Relaxed point defects in BaCuYTe3 (Cmcm)

Each is one defect in a periodic cell, named by the atoms that it adds and removes. Nearby atoms may have rearranged, and its site needn't be the most stable one. Unless it was free, the lattice is the bulk crystal's, which may come from another functional.

Te in place of one Y atom (Ba8Cu8Te25Y7, charge -2, atomic moments summing to 0.7 μB), loosely relaxed in r2SCAN:
48
Lattice="-6.6515 -7.4695 0 4.4343 0 11.4302 -11.0858 7.4695 0" pbc="T T T"
Y -4.131 -0.082 0.004
Y -8.763 0.027 0.002
Y -13.26 -0.007 0.066
Te -2.832 -3.003 0.259
Te -10.998 -1.984 0.722
Te -6.607 -1.995 0.748
Te -8.632 5.411 0.735
Te -1.167 -0.799 0.83
Ba -11.115 3.875 2.557
Ba -8.828 -3.758 2.768
Cu -15.392 -0.472 2.839
Ba -6.597 3.747 2.845
Te -6.519 -6.366 2.923
Cu -11.054 -0.476 2.878
Cu -6.716 -0.46 2.884
Te -4.436 1.02 2.862
Te -13.236 1.065 2.908
Te -8.869 1.098 2.86
Ba -4.461 -3.735 3.083
Cu -2.16 -0.281 3.135
Te -11.03 -2.034 5.018
Te -6.675 -1.978 5.042
Te -2.155 -2.024 5.035
Te -8.874 5.437 4.983
Y -8.868 0.05 5.706
Y -4.379 0.018 5.737
Y 0.044 0.045 5.75
Y -13.292 -0.058 5.782
Te -11.088 2.062 6.325
Te -4.397 -5.414 6.41
Te -6.562 2.046 6.392
Te -2.226 2.079 6.409
Ba -8.822 3.77 8.342
Cu -11.071 0.523 8.442
Ba -6.684 -3.66 8.506
Cu -6.55 0.503 8.53
Cu -2.204 0.531 8.534
Te -4.366 -1.037 8.568
Te 0.002 -1.022 8.552
Te -8.823 -0.94 8.569
Cu 2.195 0.549 8.604
Ba -2.195 -3.83 8.676
Ba -4.404 3.867 8.697
Te -6.635 6.562 8.656
Te -4.595 -5.193 10.592
Te -11.072 1.934 10.687
Te -6.568 2.014 10.689
Te -2.123 1.998 10.716

Te in place of one Cu atom (Ba8Cu7Te25Y8, charge +3), relaxed in r2SCAN:
48
Lattice="-6.6515 -7.4695 0 4.4343 0 11.4302 -11.0858 7.4695 0" pbc="T T T"
Y -17.663 -0.003 0.001
Te -2.171 -2.069 0.637
Te -11.169 -2.098 0.653
Te -8.864 5.411 0.705
Te -6.598 -1.958 0.76
Ba -4.332 -3.809 2.843
Ba -8.889 -3.62 2.831
Cu -1.89 -0.673 2.835
Te -9.416 0.891 2.843
Te -13.316 1.01 2.847
Ba -6.711 3.678 2.85
Te -6.602 -6.412 2.861
Cu -11.441 -0.771 2.886
Cu -15.515 -0.485 2.851
Te -6.666 -0.064 2.909
Te -3.929 0.96 2.877
Ba -11.115 3.851 2.859
Te -6.616 -2.04 4.989
Te -8.877 5.426 5.006
Te -11.172 -2.15 5.073
Te -2.187 -2.046 5.063
Y -13.362 -0.004 5.719
Y 0.048 0.013 5.704
Y -9.061 -0.037 5.817
Y -4.225 0.08 5.836
Te -6.665 1.902 6.259
Te -4.479 -5.382 6.418
Te -11.109 2.023 6.367
Te -2.127 2.102 6.526
Ba -2.179 -3.762 8.422
Cu -11.055 0.507 8.536
Cu -6.626 0.464 8.467
Ba -8.871 3.774 8.453
Te -8.867 -1.063 8.578
Te -4.422 -1.078 8.569
Te 0.004 -0.99 8.582
Cu 2.213 0.553 8.591
Ba -4.471 3.77 8.576
Te -6.661 6.495 8.571
Cu -2.238 0.51 8.67
Ba -6.67 -3.781 8.798
Te -6.724 2.035 10.604
Te -11.093 2.09 10.676
Te -4.301 -5.357 10.756
Te -2.248 1.926 10.893
Y -4.642 0.038 11.315
Y 0.224 0.065 11.338
Y -8.946 0.019 11.42

Te in place of one Cu atom (Ba8Cu7Te25Y8, charge +1), relaxed in r2SCAN:
48
Lattice="-6.6515 -7.4695 0 4.4343 0 11.4302 -11.0858 7.4695 0" pbc="T T T"
Y -13.296 0.009 0.03
Te -6.513 -2.114 0.468
Te -2.188 -1.986 0.647
Te -11.09 -2.053 0.737
Te -8.818 5.431 0.69
Ba -4.372 -3.683 2.844
Cu -2.084 -0.472 2.85
Te -9.367 1.232 2.825
Ba -11.157 4.025 2.841
Te -6.539 -6.459 2.856
Ba -8.82 -3.883 2.866
Cu -15.453 -0.509 2.852
Cu -11.357 -0.535 2.872
Te -4.249 1.002 2.86
Te -13.358 1.106 2.854
Ba -6.651 3.601 2.853
Te -7.39 -0.805 2.961
Te -11.104 -2.071 4.985
Te -8.84 5.427 5.014
Te -2.187 -1.997 5.054
Te -6.46 -2.232 5.329
Y -13.308 -0.009 5.683
Y 0.047 0.017 5.728
Y -4.329 0.074 5.734
Y -8.967 -0.037 5.785
Te -6.669 1.973 6.349
Te -4.432 -5.419 6.437
Te -11.063 2.033 6.37
Te -2.153 2.063 6.476
Ba -2.173 -3.744 8.461
Cu -11.035 0.506 8.512
Cu -6.621 0.485 8.536
Ba -8.84 3.774 8.51
Ba -4.437 3.751 8.543
Te -8.852 -1.037 8.589
Te -4.413 -1.045 8.559
Te 0.019 -1.006 8.592
Cu -2.211 0.5 8.607
Cu 2.223 0.5 8.586
Te -6.621 6.473 8.555
Ba -6.639 -3.751 8.731
Te -4.33 -5.397 10.718
Te -6.658 2.04 10.672
Te -11.042 2.058 10.66
Te -2.251 1.992 10.789
Y -4.534 0.002 11.343
Y -13.228 0.014 11.414
Y 0.118 0.096 11.414

Te in place of one Cu atom (Ba8Cu7Te25Y8, charge +2, atomic moments summing to 0.6 μB), loosely relaxed in r2SCAN:
48
Lattice="-6.6515 -7.4695 0 4.4343 0 11.4302 -11.0858 7.4695 0" pbc="T T T"
Y -17.694 0.023 0
Y -13.363 0.034 0.011
Te -11.119 -2.056 0.644
Te -2.222 -2.022 0.651
Te -8.877 5.442 0.678
Te -6.59 -1.815 0.846
Cu -15.526 -0.494 2.845
Ba -6.7 3.707 2.766
Ba -11.126 3.867 2.806
Te -6.606 -6.425 2.872
Ba -4.396 -3.768 2.897
Ba -8.825 -3.573 2.894
Cu -11.473 -0.769 2.885
Cu -1.903 -0.676 2.873
Te -6.679 0.17 2.88
Te -9.46 0.914 2.87
Te -13.345 1.02 2.868
Te -3.894 1.008 2.894
Te -8.872 5.396 4.989
Te -11.169 -2.172 5.058
Te -2.173 -2.1 5.068
Te -6.618 -2.236 5.221
Y -13.333 -0.049 5.728
Y 0.034 -0.022 5.718
Y -8.95 -0.13 5.794
Y -4.342 -0.065 5.793
Te -6.664 1.891 6.259
Te -4.443 -5.464 6.418
Te -11.071 1.953 6.36
Te -2.193 1.993 6.467
Ba -2.162 -3.785 8.391
Ba -8.88 3.743 8.428
Cu -6.623 0.453 8.487
Ba -4.453 3.746 8.508
Ba -6.661 -3.759 8.646
Te -4.396 -1.071 8.619
Te -8.881 -1.042 8.614
Te 0.014 -1.011 8.609
Cu -11.091 0.501 8.557
Cu -2.207 0.494 8.634
Cu 2.231 0.513 8.606
Te -6.656 6.446 8.587
Te -6.722 2.065 10.596
Te -4.312 -5.324 10.713
Te -11.095 2.096 10.685
Te -2.242 2.027 10.781
Y -4.586 0.112 11.343
Y 0.185 0.156 11.353

Ba in place of one Te atom (Ba9Cu8Te23Y8, charge +2), loosely relaxed in r2SCAN:
48
Lattice="-6.6515 -7.4695 0 4.4343 0 11.4302 -11.0858 7.4695 0" pbc="T T T"
Y -11.092 7.435 0.033
Y -13.284 -0.019 0.063
Y -8.974 0.258 0.147
Y -4.293 0.356 0.142
Te -2.388 -1.99 0.714
Te -8.891 5.45 0.72
Te -10.964 -2.003 0.766
Cu -6.652 -0.787 2.295
Cu -2.257 -0.38 2.765
Ba -11.097 3.671 2.814
Te -6.674 -6.419 2.869
Cu -15.574 -0.507 2.887
Cu -11.057 -0.504 2.933
Te -13.314 0.965 2.902
Ba -6.652 3.749 2.864
Te -8.824 1.006 2.971
Te -4.496 1.023 3.002
Ba -8.927 -3.756 3.103
Ba -4.387 -3.796 3.06
Te -2.218 -1.973 4.938
Te -6.6 -2.007 4.971
Te -8.935 5.392 5.032
Te -11.111 -2.066 5.099
Y -13.331 -0.111 5.718
Y -0.049 -0.042 5.745
Y -8.807 -0.083 5.772
Y -4.448 -0.001 5.859
Te -11.008 1.916 6.312
Te -4.529 -5.537 6.358
Te -6.638 1.985 6.52
Te -2.223 2.015 6.479
Ba -2.21 -3.791 7.825
Ba -6.672 -3.662 8.502
Cu -11.126 0.501 8.522
Ba -8.888 3.757 8.506
Te -8.864 -1.004 8.65
Cu -2.211 0.513 8.636
Cu 2.218 0.495 8.573
Ba -4.454 3.784 8.604
Te -6.684 6.456 8.607
Te -0.032 -0.998 8.733
Cu -6.612 0.49 8.68
Te -4.347 -1.067 8.78
Te -4.301 -5.291 10.64
Te -11.103 2.032 10.695
Te -6.73 2.121 10.77
Te -2.202 2.108 10.766
Ba -2.057 -2.679 11.158

Ba in place of one Te atom (Ba9Cu8Te23Y8, charge +4), loosely relaxed in r2SCAN:
48
Lattice="-6.6515 -7.4695 0 4.4343 0 11.4302 -11.0858 7.4695 0" pbc="T T T"
Y -13.408 0.002 0.002
Te -11.003 -2.061 0.707
Te -2.471 -1.947 0.695
Te -8.92 5.417 0.651
Cu -15.55 -0.536 2.822
Cu -2.209 -0.449 2.811
Te -8.896 0.904 2.848
Ba -11.108 3.678 2.796
Ba -6.706 3.718 2.775
Te -6.661 -6.451 2.852
Cu -11.065 -0.651 2.934
Te -13.261 0.875 2.857
Te -4.484 0.946 2.878
Ba -4.248 -4.023 3.197
Ba -9.008 -3.9 3.206
Cu -6.683 0.286 4.006
Te -6.601 -2.112 4.96
Te -2.167 -2.022 4.952
Te -8.942 5.378 4.974
Te -11.211 -2.18 5.08
Y -13.365 -0.12 5.703
Y -0.017 -0.042 5.716
Y -8.981 -0.203 5.767
Y -4.345 -0.082 5.849
Te -11.062 1.894 6.248
Te -6.669 1.855 6.334
Te -4.505 -5.522 6.403
Te -2.211 2.007 6.46
Ba -2.146 -3.753 7.912
Ba -8.929 3.788 8.288
Cu -11.118 0.548 8.519
Ba -4.466 3.721 8.537
Ba -6.679 -3.682 8.551
Te -8.921 -1.048 8.629
Cu -6.692 0.458 8.551
Cu -2.194 0.467 8.552
Te -6.657 6.463 8.597
Cu 2.357 0.609 8.66
Te -4.357 -1.076 8.765
Te 0.065 -0.904 8.757
Te -4.036 -5.011 10.645
Te -6.919 2.197 10.587
Te -11.135 2.157 10.658
Te -2.218 1.75 10.882
Ba -1.894 -2.212 11.39
Y -13.24 0.005 11.421
Y -4.907 0.333 11.4
Y 0.548 0.618 11.421

Ba in place of one Te atom (Ba9Cu8Te23Y8, charge +3, atomic moments summing to 0.3 μB), loosely relaxed in r2SCAN:
48
Lattice="-6.6515 -7.4695 0 4.4343 0 11.4302 -11.0858 7.4695 0" pbc="T T T"
Y -17.689 -0.03 0.004
Y -13.366 -0.02 0.023
Y -9.231 0.273 0.046
Y -3.995 0.535 0.025
Te -11.031 -2.061 0.725
Te -2.439 -1.971 0.689
Te -8.901 5.407 0.693
Te -6.675 -6.44 2.85
Cu -15.559 -0.528 2.848
Cu -2.246 -0.412 2.774
Ba -11.114 3.669 2.833
Cu -11.086 -0.572 2.899
Te -13.305 0.941 2.864
Te -8.842 0.916 2.903
Te -4.547 0.925 2.919
Ba -6.678 3.709 2.879
Cu -6.709 -0.618 2.966
Ba -8.965 -3.808 3.14
Ba -4.342 -3.886 3.159
Te -2.207 -1.976 4.94
Te -8.94 5.399 5.007
Te -11.126 -2.092 5.076
Te -6.602 -2.107 5.088
Y -13.326 -0.103 5.693
Y -8.829 -0.105 5.749
Y -0.04 -0.025 5.722
Y -4.437 -0.019 5.831
Te -11.021 1.915 6.282
Te -4.503 -5.525 6.378
Te -6.639 1.969 6.461
Te -2.231 2.016 6.457
Ba -2.168 -3.75 7.876
Ba -8.909 3.778 8.411
Cu -11.114 0.525 8.523
Ba -6.692 -3.694 8.557
Te -8.888 -1.018 8.626
Cu -6.645 0.493 8.631
Cu -2.215 0.483 8.561
Cu 2.306 0.567 8.619
Ba -4.444 3.748 8.596
Te -6.657 6.462 8.59
Te 0.038 -0.921 8.731
Te -4.366 -1.074 8.765
Te -4.116 -5.119 10.624
Te -11.128 2.095 10.676
Te -6.839 2.164 10.704
Te -2.221 1.857 10.843
Ba -1.935 -2.436 11.244

Ba in place of one Y atom (Ba9Cu8Te24Y7, charge -1), relaxed in r2SCAN:
48
Lattice="-6.6515 -7.4695 0 4.4343 0 11.4302 -11.0858 7.4695 0" pbc="T T T"
Ba -17.733 0.001 0.001
Y -8.864 0.001 -0.001
Y -4.451 -0.004 0.038
Te -11.069 -2.024 0.701
Te -6.676 -2.043 0.729
Te -2.405 -2.138 0.83
Te -8.668 5.327 0.79
Ba -8.869 -3.759 2.828
Cu -11.083 -0.487 2.841
Te -8.869 1.049 2.844
Te -13.285 1.057 2.791
Ba -11.081 3.779 2.833
Cu -15.483 -0.493 2.878
Cu -6.663 -0.489 2.86
Cu -2.229 -0.542 2.934
Te -4.431 1.009 2.895
Ba -6.604 3.698 2.932
Ba -4.483 -3.789 2.961
Te -6.678 -6.444 3.052
Te -11.059 -2.016 4.988
Te -6.685 -2.021 5.02
Te -8.872 5.44 5.019
Te -2.226 -2.071 5.094
Y -13.297 0.033 5.611
Y -8.878 0.03 5.688
Y -4.425 -0.031 5.738
Y -0.006 -0.03 5.813
Te -11.074 2.072 6.33
Te -4.428 -5.437 6.41
Te -6.619 2.025 6.403
Te -2.242 2.018 6.433
Te -6.623 6.447 8.374
Ba -6.701 -3.697 8.492
Te -8.87 -1.007 8.53
Cu -11.064 0.544 8.493
Ba -8.827 3.793 8.465
Ba -2.211 -3.776 8.594
Te -0.012 -1.055 8.63
Te -4.432 -1.05 8.585
Cu -6.637 0.49 8.564
Cu -2.216 0.486 8.578
Cu 2.199 0.493 8.552
Ba -4.422 3.761 8.599
Te -4.629 -5.327 10.641
Te -10.896 2.14 10.596
Te -6.623 2.04 10.698
Te -2.228 2.023 10.718
Y -8.853 0.003 11.384

Ba in place of one Cu atom (Ba9Cu7Te24Y8, charge +1), relaxed in r2SCAN:
48
Lattice="-6.6515 -7.4695 0 4.4343 0 11.4302 -11.0858 7.4695 0" pbc="T T T"
Y -13.355 -0.005 0.028
Te -6.627 -2.163 0.393
Te -11.13 -2.084 0.689
Te -2.225 -2.053 0.66
Te -8.878 5.409 0.696
Te -6.607 -6.461 2.834
Te -3.892 1.268 2.848
Ba -4.408 -3.824 2.855
Ba -8.729 -3.53 2.869
Cu -11.314 -0.645 2.875
Cu -2.054 -0.599 2.863
Cu -15.516 -0.496 2.851
Ba -6.61 -0.172 2.876
Te -13.348 1.011 2.872
Te -9.404 1.164 2.862
Ba -6.681 3.791 2.855
Ba -11.181 3.914 2.851
Te -11.134 -2.105 5.049
Te -8.881 5.416 5.012
Te -2.215 -2.048 5.055
Te -6.608 -2.189 5.353
Y -13.343 -0.019 5.73
Y 0.043 0.019 5.686
Y -9.034 -0.042 5.841
Y -4.26 0.035 5.807
Te -6.664 1.923 6.267
Te -4.425 -5.435 6.425
Te -11.13 2.023 6.424
Te -2.153 2.049 6.498
Ba -2.203 -3.725 8.547
Te 0.018 -1.025 8.526
Cu -6.651 0.476 8.49
Ba -8.876 3.735 8.478
Te -8.881 -1.068 8.62
Te -4.429 -1.03 8.577
Cu -11.075 0.475 8.557
Cu -2.209 0.498 8.631
Cu 2.23 0.48 8.558
Ba -4.448 3.709 8.565
Te -6.644 6.408 8.568
Ba -6.635 -3.746 8.662
Te -6.724 2.031 10.627
Te -4.363 -5.438 10.689
Te -11.069 2.022 10.696
Te -2.245 1.94 10.861
Y -4.617 0.014 11.349
Y 0.154 0.015 11.307
Y -13.265 -0.014 11.406

Y in place of one Te atom (Ba8Cu8Te23Y9, charge +1, atomic moments summing to 1.1 μB), relaxed in r2SCAN:
48
Lattice="-6.6515 -7.4695 0 4.4343 0 11.4302 -11.0858 7.4695 0" pbc="T T T"
Y -6.665 -7.4 0.103
Y -13.299 0.075 0.104
Y -8.92 0.125 0.116
Y -4.284 0.373 0.124
Te -2.3 -1.928 0.694
Te -8.905 5.53 0.744
Te -11.139 -1.958 0.768
Cu -6.541 -0.711 1.724
Cu -2.232 -0.402 2.807
Ba -11.065 3.655 2.806
Ba -6.661 3.72 2.848
Ba -8.893 -3.681 2.891
Ba -4.464 -3.681 2.932
Cu -15.558 -0.476 2.931
Cu -11.111 -0.466 2.935
Te -13.348 1.059 2.949
Te -6.676 -6.421 2.974
Te -8.767 0.897 2.957
Te -4.507 0.949 3.013
Te -2.223 -2.055 4.938
Te -11.108 -2.094 5.065
Te -8.915 5.378 5.053
Te -6.61 -2.151 5.174
Y -13.311 -0.114 5.729
Y -8.785 -0.145 5.795
Y -0.092 -0.097 5.796
Y -4.438 -0.095 5.889
Te -10.963 1.914 6.302
Te -4.568 -5.605 6.418
Te -6.61 1.926 6.55
Te -2.256 1.96 6.499
Ba -2.21 -3.878 7.839
Ba -6.708 -3.662 8.54
Ba -8.872 3.768 8.539
Cu -11.127 0.593 8.574
Ba -4.442 3.787 8.612
Te -8.914 -0.964 8.706
Cu -6.625 0.453 8.723
Cu -2.222 0.532 8.705
Cu 2.245 0.585 8.721
Te -6.661 6.529 8.66
Te -4.258 -1.183 8.823
Te -0.07 -1.036 8.818
Te -11.211 2.236 10.732
Te -4.254 -5.107 10.753
Te -6.688 2.112 10.772
Te -2.227 2.161 10.78
Y -2.053 -2.559 10.969

Y in place of one Te atom (Ba8Cu8Te23Y9, charge +3), loosely relaxed in r2SCAN:
48
Lattice="-6.6515 -7.4695 0 4.4343 0 11.4302 -11.0858 7.4695 0" pbc="T T T"
Y -6.589 -7.398 0.088
Y -13.364 0.058 0.11
Y -9.164 0.186 0.102
Y -4.065 0.388 0.102
Te -2.236 -1.938 0.697
Te -11.13 -2.026 0.752
Te -8.888 5.489 0.756
Cu -6.579 -0.497 1.499
Cu -2.215 -0.369 2.775
Ba -11.035 3.61 2.843
Ba -4.447 -3.68 2.914
Cu -15.562 -0.5 2.932
Cu -11.116 -0.539 2.922
Te -8.751 0.797 2.935
Ba -6.685 3.681 2.896
Te -6.653 -6.398 2.952
Te -4.56 0.874 2.973
Te -13.344 1.015 2.951
Ba -8.937 -3.761 3.072
Te -2.207 -2.029 4.897
Te -11.131 -2.117 5.096
Te -8.927 5.376 5.066
Te -6.605 -2.201 5.21
Y -13.323 -0.136 5.743
Y -0.075 -0.09 5.746
Y -8.772 -0.192 5.816
Y -4.457 -0.136 5.871
Te -10.939 1.863 6.276
Te -4.566 -5.606 6.427
Te -6.608 1.908 6.514
Te -2.281 1.917 6.508
Ba -2.156 -3.9 7.727
Ba -8.867 3.794 8.446
Ba -6.736 -3.723 8.568
Cu -11.132 0.626 8.596
Ba -4.452 3.709 8.636
Cu -4.087 -6.719 8.702
Te -8.978 -0.997 8.724
Cu -2.234 0.454 8.668
Cu -6.958 0.612 8.709
Te -6.609 6.502 8.67
Te -0.071 -1.063 8.816
Te -4.255 -1.236 8.854
Te -11.216 2.333 10.708
Te -4.158 -5.034 10.752
Y -2.058 -2.395 10.818
Te -6.794 2.171 10.783
Te -2.212 1.917 10.88

Y in place of one Te atom (Ba8Cu8Te23Y9, charge +5), loosely relaxed in r2SCAN:
48
Lattice="-6.6515 -7.4695 0 4.4343 0 11.4302 -11.0858 7.4695 0" pbc="T T T"
Y -13.481 0.052 0.014
Y -9.491 0.181 0.098
Y -3.707 0.6 0.16
Te -11.194 -2.141 0.698
Te -2.384 -1.947 0.701
Te -8.92 5.403 0.667
Te -6.673 -6.446 2.844
Cu -15.56 -0.549 2.835
Ba -11.09 3.641 2.818
Cu -11.122 -0.687 2.919
Cu -2.216 -0.47 2.852
Te -8.909 0.816 2.89
Te -13.294 0.899 2.869
Ba -6.759 3.683 2.875
Ba -4.342 -3.915 3.001
Te -4.42 1.031 2.991
Ba -8.91 -3.742 3.102
Cu -6.654 0.227 4.011
Te -2.181 -2.055 4.959
Te -8.958 5.374 5.001
Te -11.206 -2.206 5.083
Te -6.561 -2.133 5.07
Y -0.028 -0.043 5.633
Y -13.364 -0.139 5.687
Y -8.948 -0.262 5.812
Y -4.328 -0.103 5.846
Te -11.016 1.837 6.233
Te -4.527 -5.534 6.368
Te -6.662 1.817 6.356
Te -2.212 1.997 6.512
Ba -2.11 -3.924 7.839
Ba -8.914 3.744 8.278
Ba -6.672 -3.714 8.544
Cu -2.13 0.405 8.498
Ba -4.53 3.732 8.505
Cu -11.125 0.57 8.56
Cu -6.952 0.564 8.597
Te -6.681 6.504 8.604
Cu -4.196 -6.704 8.691
Te -8.964 -1.086 8.675
Te 0.17 -0.89 8.744
Te -4.27 -1.168 8.817
Y -1.923 -1.694 10.639
Te -6.891 2.202 10.636
Te -11.158 2.272 10.633
Te -3.985 -4.888 10.688
Te -2.186 1.29 11.047
Y -13.176 0.041 11.419

Y in place of one Te atom (Ba8Cu8Te23Y9, charge -1, atomic moments summing to 1.2 μB), relaxed in r2SCAN:
48
Lattice="-6.6515 -7.4695 0 4.4343 0 11.4302 -11.0858 7.4695 0" pbc="T T T"
Y -13.263 -0.095 0.05
Y -8.879 -0.108 0.044
Te -2.349 -2.248 0.737
Te -8.733 5.252 0.695
Te -11.071 -2.127 0.8
Te -6.67 -2.201 0.882
Y -6.624 -5.382 1.586
Cu -16.026 -0.108 2.557
Cu -1.671 -0.069 2.564
Te -4.502 0.961 2.818
Te -13.251 1.084 2.816
Cu -11.131 -0.502 2.914
Te -8.895 0.993 2.882
Ba -11.064 3.778 2.922
Cu -6.695 -0.514 2.985
Ba -6.661 3.679 2.99
Ba -9.025 -3.759 3.291
Ba -4.281 -3.644 3.325
Y 0.04 0.416 4.857
Te -8.91 5.632 4.868
Te -2.096 -1.801 4.996
Te -11.14 -1.958 5.117
Te -6.671 -1.975 5.171
Y -13.352 0.079 5.648
Y -4.422 0.074 5.706
Y -8.872 0.056 5.772
Te -4.43 -5.401 6.494
Te -2.201 2.049 6.476
Te -11.084 2.059 6.484
Te -6.662 2.08 6.485
Te 0.009 -0.961 8.435
Te -6.657 6.353 8.437
Ba -2.209 -3.669 8.565
Te -8.858 -1.064 8.597
Te -4.45 -1.054 8.58
Cu -11.123 0.397 8.577
Cu -2.238 0.442 8.64
Cu 2.272 0.405 8.649
Cu -6.66 0.471 8.598
Ba -6.653 -3.809 8.676
Ba -4.422 3.695 8.665
Ba -8.91 3.777 8.66
Te -4.359 -5.578 10.814
Te -11.155 1.858 10.765
Te -2.213 1.907 10.806
Te -6.637 1.951 10.766
Y -0.003 -0.172 11.365
Y -6.657 6.938 11.39

Y in place of one Te atom (Ba8Cu8Te23Y9, charge +2, atomic moments summing to 0.5 μB), loosely relaxed in r2SCAN:
48
Lattice="-6.6515 -7.4695 0 4.4343 0 11.4302 -11.0858 7.4695 0" pbc="T T T"
Y -6.655 -7.422 0.105
Y -13.29 0.052 0.111
Y -8.954 0.249 0.075
Y -4.284 0.359 0.086
Te -11.032 -1.955 0.747
Te -2.312 -1.94 0.687
Te -8.883 5.516 0.742
Cu -6.597 -0.669 1.662
Cu -2.241 -0.388 2.767
Ba -11.048 3.63 2.81
Ba -6.653 3.723 2.841
Ba -4.487 -3.728 2.914
Cu -15.56 -0.512 2.937
Cu -11.097 -0.495 2.925
Te -8.751 0.875 2.938
Te -6.667 -6.454 2.971
Ba -8.899 -3.782 3.017
Te -4.556 0.896 2.986
Te -13.336 1.014 2.952
Te -2.22 -2.05 4.895
Te -11.109 -2.104 5.074
Te -8.912 5.356 5.065
Te -6.608 -2.167 5.181
Y -13.317 -0.138 5.744
Y -8.772 -0.157 5.794
Y -0.076 -0.117 5.792
Y -4.44 -0.12 5.884
Te -10.956 1.889 6.277
Te -4.56 -5.611 6.417
Te -6.607 1.923 6.511
Te -2.256 1.936 6.483
Ba -2.174 -3.855 7.772
Ba -6.7 -3.664 8.533
Ba -8.879 3.784 8.489
Cu -11.148 0.602 8.56
Ba -4.447 3.769 8.574
Te -8.95 -0.962 8.709
Cu -2.215 0.532 8.703
Cu -6.844 0.577 8.705
Cu 2.379 0.635 8.696
Te -6.647 6.505 8.669
Te -0.109 -1.078 8.826
Te -4.219 -1.196 8.86
Te -4.238 -5.123 10.749
Te -11.203 2.244 10.721
Te -6.724 2.158 10.775
Te -2.208 2.183 10.764
Y -2.068 -2.651 11.002

Y in place of one Te atom (Ba8Cu8Te23Y9, charge +4, atomic moments summing to 0.6 μB), relaxed in r2SCAN:
48
Lattice="-6.6515 -7.4695 0 4.4343 0 11.4302 -11.0858 7.4695 0" pbc="T T T"
Y -17.625 0.044 0.014
Y -13.438 0.043 0.02
Y -9.382 0.109 0.118
Y -3.763 0.589 0.1
Te -11.238 -2.13 0.695
Te -2.354 -1.941 0.701
Te -8.919 5.412 0.677
Cu -15.562 -0.54 2.846
Ba -11.1 3.652 2.808
Te -6.669 -6.435 2.876
Cu -11.13 -0.68 2.918
Cu -2.207 -0.466 2.852
Te -13.299 0.915 2.884
Te -8.927 0.861 2.927
Ba -6.745 3.675 2.862
Ba -4.33 -3.914 3.006
Ba -8.919 -3.693 2.977
Te -4.412 1.04 2.959
Cu -6.651 0.224 3.978
Te -6.566 -2.137 5.038
Te -2.167 -2.062 4.958
Te -8.949 5.373 5.007
Te -11.187 -2.215 5.074
Y -13.343 -0.144 5.701
Y -0.02 -0.039 5.682
Y -8.936 -0.266 5.812
Y -4.319 -0.098 5.817
Te -10.998 1.841 6.252
Te -4.503 -5.529 6.374
Te -6.653 1.82 6.362
Te -2.213 2.015 6.467
Ba -2.109 -3.884 7.878
Ba -8.894 3.749 8.343
Cu -2.161 0.424 8.467
Ba -6.658 -3.744 8.566
Cu -11.116 0.548 8.564
Cu -6.929 0.533 8.594
Ba -4.506 3.689 8.559
Te -6.674 6.494 8.619
Cu -4.251 -6.736 8.705
Te -4.317 -1.16 8.743
Te -8.956 -1.105 8.674
Te 0.12 -0.895 8.781
Te -6.846 2.149 10.649
Te -3.994 -4.903 10.703
Y -2.105 -1.698 10.685
Te -11.133 2.219 10.661
Te -2.192 1.445 10.941

Y in place of one Ba atom (Ba7Cu8Te24Y9, charge +1), relaxed in r2SCAN:
48
Lattice="-6.6515 -7.4695 0 4.4343 0 11.4302 -11.0858 7.4695 0" pbc="T T T"
Y -8.858 -0.006 0.019
Y -4.457 0.015 0.012
Te -6.671 -2.037 0.707
Te -2.24 -1.997 0.738
Te -11.175 -2.092 0.834
Te -8.717 5.308 0.8
Te -13.301 1.059 2.846
Te -8.743 1.187 2.842
Te -6.605 -6.507 2.855
Ba -8.843 -3.832 2.859
Ba -4.451 -3.739 2.859
Cu -15.438 -0.535 2.866
Cu -6.701 -0.518 2.861
Cu -11.056 -0.387 2.858
Cu -2.281 -0.409 2.864
Te -4.623 1.199 2.851
Ba -11.095 3.73 2.866
Y -6.647 4.056 2.872
Te -11.186 -2.095 4.879
Te -8.732 5.319 4.938
Te -6.67 -2.039 5.007
Te -2.242 -1.995 4.985
Y -13.296 0.016 5.719
Y -8.865 -0.003 5.671
Y -4.457 0.016 5.696
Y 0.009 -0.031 5.714
Te -4.431 -5.469 6.403
Te -11.079 2.019 6.4
Te -6.674 2.03 6.39
Te -2.182 2 6.375
Te -8.875 -1.045 8.537
Cu -2.21 0.489 8.55
Ba -4.41 3.676 8.528
Ba -6.658 -3.761 8.566
Ba -2.232 -3.722 8.567
Te -4.447 -1.02 8.58
Te 0.014 -1.039 8.568
Cu -11.082 0.479 8.556
Cu -6.665 0.493 8.557
Cu 2.246 0.468 8.557
Ba -8.868 3.716 8.601
Te -6.626 6.403 8.577
Te -4.407 -5.481 10.728
Te -11.097 1.985 10.73
Te -6.645 1.999 10.735
Te -2.231 2.012 10.716
Y -8.864 -0.001 11.405
Y -6.649 7.433 11.429

Y in place of one Cu atom (Ba8Cu7Te24Y9, charge +2), loosely relaxed in r2SCAN:
48
Lattice="-6.6515 -7.4695 0 4.4343 0 11.4302 -11.0858 7.4695 0" pbc="T T T"
Y -13.346 0.004 0.02
Te -6.642 -2.052 0.62
Te -11.102 -2.067 0.694
Te -2.218 -2.047 0.67
Te -8.877 5.421 0.698
Te -6.626 -6.445 2.839
Te -4.155 1.092 2.848
Ba -4.367 -3.84 2.852
Ba -8.84 -3.717 2.868
Cu -11.232 -0.616 2.878
Cu -2.054 -0.593 2.862
Cu -15.515 -0.494 2.853
Y -6.658 -0.252 2.878
Te -13.303 0.998 2.868
Te -9.16 1.091 2.859
Ba -11.136 3.835 2.851
Ba -6.684 3.818 2.862
Te -11.107 -2.083 5.047
Te -2.214 -2.044 5.044
Te -8.881 5.43 5.014
Te -6.628 -2.074 5.115
Y -13.339 -0.006 5.733
Y 0.03 0.017 5.684
Y -4.275 0.04 5.827
Y -9.017 -0.004 5.855
Te -6.651 1.943 6.302
Te -4.439 -5.424 6.428
Te -11.116 2.036 6.407
Te -2.169 2.067 6.455
Ba -2.202 -3.752 8.546
Te -0.003 -1.025 8.533
Cu -6.632 0.477 8.507
Ba -8.868 3.749 8.495
Te -8.867 -1.061 8.608
Te -4.426 -1.064 8.572
Cu -11.069 0.489 8.552
Cu -2.228 0.506 8.599
Cu 2.208 0.502 8.58
Ba -4.455 3.738 8.567
Te -6.654 6.443 8.571
Ba -6.65 -3.766 8.659
Te -6.709 2.035 10.648
Te -4.38 -5.414 10.727
Te -11.075 2.037 10.701
Te -2.238 1.957 10.814
Y -4.598 0.038 11.322
Y 0.142 0.024 11.291
Y -13.268 -0.007 11.413
